Relaxed structures from a DFT study of gaseous GaH3(CO); name: carbonyltrihydridogallium

They can include metastable forms and fragments. An ion may have rearranged or come apart. Learned potentials proposed many of the starting structures.

The neutral form of GaH3(CO) (1 C, 1 Ga, 3 H and 1 O atoms, singlet), relaxed in ωB97X-D3(BJ):
6
pbc="F F F"
Ga 0.729 0.025 0.517
H 1.58 -0.905 -0.415
H 0.897 1.581 0.412
H 0.014 -0.588 1.771
C -1.153 -0.043 -0.819
O -2.067 -0.072 -1.466

The cation of GaH3(CO) (1 C, 1 Ga, 3 H and 1 O atoms, charge +1, doublet), relaxed in ωB97X-D3(BJ):
6
pbc="F F F"
Ga 0.706 0.073 -0.374
H 0.025 -0.877 -1.531
H 0.799 -1.564 -0.192
H 1.579 1.309 -0.234
C -1.104 0.43 0.855
O -2.005 0.628 1.476

The anion of GaH3(CO) (1 C, 1 Ga, 3 H and 1 O atoms, charge -1, doublet), relaxed in ωB97X-D3(BJ):
6
pbc="F F F"
Ga 0.623 -0.067 -0.013
H 1.065 -1.043 -1.211
H 1.352 1.363 -0.087
H 0.75 -0.76 1.439
C -1.42 0.353 -0.408
O -2.37 0.154 0.279

The neutral form of GaH2(CO) (1 C, 1 Ga, 2 H and 1 O atoms, doublet), relaxed in ωB97X-D3(BJ):
5
pbc="F F F"
Ga -0.467 0.262 -0.555
H -1.568 1.19 -0.001
H -0.056 -0.247 -1.951
C 0.703 -0.398 0.838
O 1.388 -0.807 1.669

The cation of GaH2(CO) (1 C, 1 Ga, 2 H and 1 O atoms, charge +1, singlet), relaxed in ωB97X-D3(BJ):
5
pbc="F F F"
Ga -0.617 0.353 -0.74
H -1.586 1.205 0.072
H 0.008 -0.296 -1.97
C 0.763 -0.438 0.918
O 1.432 -0.823 1.72

The anion of GaH2(CO) (1 C, 1 Ga, 2 H and 1 O atoms, charge -1, singlet), relaxed in ωB97X-D3(BJ):
5
pbc="F F F"
Ga -0.836 -0.495 -0.273
H -1.63 0.902 0.054
H -0.292 -0.342 -1.812
C 0.93 0.02 0.655
O 1.828 -0.085 1.375
